Relaxed structures: Bi3Ir on amorphous HfSiO4

The learned potential PET-MAD made the oxide and the electrode by melting and quenching. DFT then relaxed the atoms toward forces of 0.1 eV/Å.

A periodic stack of oxide and electrode (Bi30Hf19Ir10O76Si19), relaxed in r2SCAN:
154
Lattice="10.5 0 0 0 10.5 0 0 0 26.844" pbc="T T T"
Hf 5.922 2.919 0.122
Si 2.033 7.038 0.074
O 9.21 8.063 0.246
O 4.176 10.143 0.154
O 5.923 6.321 0.292
O 9.44 0.51 0.506
O 6.457 8.864 0.54
O 1.965 8.432 0.91
Si 5.629 10.22 0.871
O 4.351 4.269 1.001
Hf 2.52 0.043 1.3
O 9.305 5.834 1.418
Si 6.002 7.515 1.397
O 2.286 6.02 1.455
O 3.031 1.875 1.696
O 0.503 3.606 1.656
O 6.819 3.648 1.842
Hf 2.42 3.788 1.882
O 4.549 7.787 2.011
Si 9.643 0.591 2.129
O 5.589 0.096 2.406
O 7.177 7.282 2.438
O 0.759 0.352 2.518
Hf 9.305 3.97 2.586
Hf 9.026 7.813 2.622
O 8.9 9.752 2.646
O 9.107 1.981 2.725
Hf 2.666 7.482 2.832
O 2.965 9.563 3.12
Si 6.215 4.057 3.32
O 5.392 5.465 3.351
O 0.677 7.728 3.391
O 2.513 3.929 3.802
O 5.335 2.86 3.933
O 10.168 4.881 4.075
O 7.569 4.27 4.224
Hf 5.074 9.773 4.17
Hf 1.725 0.16 4.472
O 3.388 6.68 4.46
Si 5.001 6.446 4.638
O 9.008 7.793 4.603
O 5.581 7.955 4.667
O 1.248 1.95 4.949
Si 0.078 7.925 4.956
O 3.612 0.358 5.166
O 6.184 0.339 5.277
Si 2.133 3.288 5.258
O 0.676 9.336 5.466
Hf 5.096 1.982 5.663
Si 10.454 5.172 5.657
O 5.603 5.668 5.916
O 0.504 6.697 5.892
O 3.42 2.953 6.146
O 1.185 4.256 6.133
Hf 7.213 4.596 6.295
O 9.144 4.91 6.533
O 6.444 2.91 6.757
Bi 9.008 1.132 7.752
Bi 7.82 8.808 8.033
Bi 2.423 5.191 8.86
Bi 1.291 0.923 8.99
Bi 4.25 7.95 9.125
Bi 0.569 8.359 9.22
Bi 7.134 5.655 9.295
Bi 3.954 2.858 10.232
Ir 1.021 3.258 10.323
Ir 8.693 7.674 10.406
Ir 4.686 5.579 10.46
Bi 9.06 2.204 10.565
Bi 6.701 9.689 10.757
Bi 10.421 5.648 11.021
Ir 2.323 7.07 11.043
Ir 4.889 7.939 11.847
Bi 6.533 3.978 11.884
Bi 2.639 9.611 11.964
Bi 9.693 9.183 12.643
Bi 2.067 2.45 12.668
Bi 7.287 6.908 12.679
Bi 3.35 5.443 12.916
Ir 1.335 7.966 13.857
Bi 9.55 1.881 14.016
Bi 0.03 5.453 14.096
Bi 4.194 8.074 14.441
Ir 8.919 7.596 14.813
Bi 1.523 10.418 15.231
Bi 7.641 9.847 15.671
Bi 6.899 6.305 16.067
Bi 7.896 3.035 16.457
Ir 9.829 0.856 16.565
Bi 1.171 7.197 16.565
Ir 9.428 5.455 16.685
Ir 9.341 8.482 17.389
Bi 0.145 3.302 17.835
Bi 0.928 9.979 18.425
Bi 6.678 8.028 18.576
Bi 8.522 0.261 18.871
Bi 9.167 6.426 19.202
O 2.352 2.101 20.28
O 4.992 3.017 20.296
O 4.391 0.375 20.395
O 3.358 8.363 20.548
Si 3.908 1.889 20.609
O 7.642 2.54 21.273
O 2.129 5.943 21.38
Si 3.299 7.057 21.435
O 4.786 6.387 21.526
O 10.203 1.676 21.84
Hf 5.972 3.063 22.018
Hf 3.928 9.739 21.952
Hf 1.549 1.794 22.071
O 8.279 9.909 22.349
O 3.893 1.908 22.365
O 1.935 10.312 22.511
Hf 8.467 1.357 22.601
O 5.772 9.218 22.606
O 6.787 5.026 22.692
Si 1.485 5.274 22.726
O 1.775 3.694 22.815
O 10.46 5.705 22.905
Si 5.34 5.752 22.906
O 3.089 7.813 22.921
O 4.527 4.335 23.013
Si 7.286 8.905 23.118
O 7.798 7.386 23.16
O 6.38 1.553 23.356
Hf 8.629 5.601 23.595
O 8.72 3.484 23.797
O 2.441 5.651 24.035
O 3.882 10.095 24.137
O 4.927 6.702 24.167
O 1.791 1.709 24.285
Hf 3.45 3.317 24.376
Si 3.298 7.021 24.416
Hf 1.82 9.985 24.534
Hf 5.558 0.359 24.737
O 8.709 1.133 24.738
O 7.183 9.448 24.723
O 10.434 9.48 24.813
Si 8.836 2.688 25.211
O 2.377 8.099 25.268
O 4.615 2.021 25.363
O 8.778 5.886 25.517
O 5.101 4.386 25.552
Si 1.271 2.19 25.809
O 10.312 2.833 25.852
Hf 8.899 9.779 25.942
O 2.317 3.384 26.115
O 7.667 3.184 26.185
O 3.439 6.349 26.175
O 0.652 6.429 26.342
O 1.538 0.674 26.405
Si 4.677 5.408 26.735
O 6.383 0.858 26.772
Si 9.59 6.484 26.784

A periodic stack of oxide and electrode (Bi30Hf19Ir10O76Si19), relaxed in r2SCAN:
154
Lattice="10.5 0 0 0 10.5 0 0 0 27.7161" pbc="T T T"
O 9.169 3.562 0.011
O 3.699 9.925 0.03
Si 8.725 8.887 0.27
O 1.858 3.292 0.489
O 5.408 7.679 0.514
O 8.414 10.471 0.547
Hf 7.397 4.146 0.601
O 1.185 0.499 0.758
O 4.234 1.756 1.11
Hf 0.002 4.445 1.077
O 2.493 7.864 1.386
O 6.997 2.099 1.547
O 8.441 8.04 1.61
Si 7.438 0.502 1.714
Hf 2.105 1.818 1.847
Hf 4.519 8.896 1.75
O 8.632 5.096 1.946
O 6.099 10.11 1.897
O 5.728 4.479 2.015
O 0.382 6.386 2.202
O 0.328 2.913 2.45
O 3.117 10.299 2.608
Hf 5.292 2.571 2.747
Si 1.577 7.398 2.662
Hf 8.97 6.81 3.011
O 8.346 0.428 3.098
O 0.937 8.854 3.167
O 3.332 2.926 3.263
O 4.557 7.67 3.377
Hf 5.389 5.737 3.661
Si 1.986 10.008 3.739
O 1.428 1.059 3.834
O 7.107 6.552 3.842
O 2.202 6.671 3.999
O 5.426 1.146 4.074
Hf 10.017 2.152 4.184
O 8.634 8.482 4.291
O 8.237 2.898 4.435
O 5.838 3.879 4.528
Si 8.551 10.089 4.507
O 9.739 5.941 4.818
O 9.765 0.397 5.148
O 2.618 9.489 5.088
Hf 2.648 2.665 5.161
O 0.683 3.249 5.326
Si 7.103 3.366 5.497
O 5.224 6.513 5.543
Hf 3.578 7.791 5.477
Hf 6.823 7.933 5.489
O 7.243 10.025 5.48
O 2.934 4.481 5.697
Hf 1.25 5.551 5.726
Hf 5.421 0.642 5.918
O 5.109 9.025 6.159
O 3.678 1.494 6.305
O 7.8 4.587 6.306
Si 8.948 5.739 6.3
O 6.587 2.18 6.451
O 2.215 6.984 6.62
O 8.094 7.083 6.673
O 10.285 5.423 7.145
Bi 4.303 6.73 9.233
Bi 0.747 6.757 9.722
Bi 8.172 5.928 10.11
Bi 0.28 0.123 10.162
Bi 2.03 3.179 10.274
Bi 8.844 2.715 10.471
Bi 5.242 4.21 10.656
Bi 8.199 9.2 10.917
Ir 0.053 4.669 11.277
Ir 2.768 5.701 11.296
Bi 4.848 8.132 11.777
Bi 4.14 0.863 11.976
Ir 9.47 7.131 12.193
Bi 1.552 8.238 12.378
Bi 7.198 1.038 12.996
Ir 1.916 3.614 12.988
Bi 7.246 5.346 13.09
Bi 0.342 1.053 13.185
Ir 8.939 3.205 13.182
Bi 3.943 5.211 13.702
Bi 0.085 5.279 14.066
Bi 8.397 8.614 14.247
Ir 2.92 1.587 14.268
Ir 0.479 7.875 14.877
Ir 0.56 2.847 15.243
Bi 5.244 0.881 15.463
Bi 5.388 8.284 15.518
Ir 9.787 0.048 15.617
Bi 8.405 2.607 15.832
Bi 1.95 10.062 15.888
Bi 2.679 6.885 16.18
Bi 3 3.379 16.404
Bi 9.783 7.848 17.348
Bi 8.195 0.192 17.964
Bi 0.536 2.607 17.985
Bi 6.704 8.002 18.153
Ir 0.412 10.307 18.151
Bi 2.912 0.221 19.408
Bi 1.633 8.056 19.616
O 0.346 4.675 20.685
Bi 0.331 10.4 20.918
O 8.683 6.582 20.993
O 8.326 3.958 21.094
O 7.42 9.453 21.095
O 2.865 3.352 21.167
Si 9.397 5.152 21.319
O 5.285 0.61 21.746
Si 1.624 4.275 21.659
O 5.839 3.402 21.827
O 7.74 1.531 21.865
Si 6.839 0.181 21.972
Si 7.41 3.102 22.111
Hf 4.288 2.316 22.226
O 2.176 5.71 22.196
Hf 7.827 7.874 22.254
O 1.008 3.459 22.948
O 9.693 5.238 22.89
O 6.136 7.153 22.987
O 2.031 8.192 23.082
Si 2.194 6.655 23.501
O 7.097 9.998 23.482
O 2.388 1.366 23.593
O 7.762 3.467 23.669
O 9.117 7.622 23.747
O 3.505 3.555 23.873
Hf 2.369 9.876 24.011
O 5.392 1.86 24.119
Si 1.993 2.878 24.067
Si 9.783 6.198 24.162
O 3.7 6.493 24.157
Si 5.309 6.62 24.269
O 4.235 9.657 24.414
O 0.9 6.293 24.489
O 5.943 5.094 24.566
Hf 5.813 0.107 24.882
Si 7.462 4.411 24.942
O 8.71 5.426 25.192
O 1.468 3.224 25.546
Hf 4.771 3.362 25.486
O 5.686 7.455 25.604
O 1.651 9.624 25.74
O 6.817 3.504 26.181
O 3.829 1.781 26.296
O 3.551 4.528 26.523
Si 2.005 4.151 26.806
O 5.919 0.49 26.855
O 7.657 8.376 26.869
Si 6.437 7.305 27.055
O 0.961 5.304 27.228
O 6.98 5.826 27.367
Si 4.448 0.846 27.459
O 10.251 8.65 27.575
Hf 1.59 9.312 27.665
